Relaxed crystal structures

Li3YCl6 (R3), relaxed in r2SCAN:
{"group": "R3", "cell": {"a": 6.48, "c": 17.884}, "sites": [["Y", "3a", 0, 0, 0], ["Li", "3a", 0, 0, 0.1958], ["Li", "3a", 0, 0, 0.4939], ["Li", "3a", 0, 0, 0.6926], ["Cl", "9b", 0.3197, 1.0058, 0.0943], ["Cl", "9b", 0.6604, 0.019, 0.926]]}

Li3YCl6 (R3), relaxed in r2SCAN+rVV10:
{"group": "R3", "cell": {"a": 6.43, "c": 17.744}, "sites": [["Y", "3a", 0, 0, 0], ["Li", "3a", 0, 0, 0.1943], ["Li", "3a", 0, 0, 0.4947], ["Li", "3a", 0, 0, 0.6921], ["Cl", "9b", 0.3216, 0.0066, 0.0951], ["Cl", "9b", 0.6573, 0.018, 0.9262]]}

Na3YCl6 (R-3), relaxed in r2SCAN+rVV10:
{"group": "R-3", "cell": {"a": 6.93, "c": 18.671}, "sites": [["Y", "3a", 0, 0, 0], ["Na", "3b", 0, 0, 0.5], ["Na", "6c", 0, 0, 0.1958], ["Cl", "18f", 0.2908, 0.978, 0.0857]]}

Li3LuI6 (P-31m), relaxed in r2SCAN+rVV10:
{"group": "P-31m", "cell": {"a": 7.279, "c": 7.048}, "sites": [["Lu", "1a", 0, 0, 0], ["Li", "1b", 0, 0, 0.5], ["Li", "2c", "1/3", "2/3", 0], ["I", "6k", 0.33, 0, 0.2467]]}

Li3YCl6 (P-31m), relaxed in r2SCAN:
{"group": "P-31m", "cell": {"a": 6.41, "c": 6.433}, "sites": [["Y", "1a", 0, 0, 0], ["Li", "1b", 0, 0, 0.5], ["Li", "2c", "1/3", "2/3", 0], ["Cl", "6k", 0.3306, 0, 0.237]]}

Li3ScF6 (C2), relaxed in r2SCAN:
{"group": "C2", "cell": {"a": 5.383, "b": 8.94, "c": 5.042, "beta": 113.48}, "sites": [["Li", "2a", 0, 0, 0], ["Li", "2a", 0, 0.3259, 0], ["Li", "2b", 0, 0.4726, 0.5], ["Sc", "2a", 0, 0.6677, 0], ["F", "4c", 0.2076, 0.499, 0.2513], ["F", "4c", 0.2539, 0.1505, 0.2123], ["F", "4c", 0.2518, 0.8392, 0.2055]]}
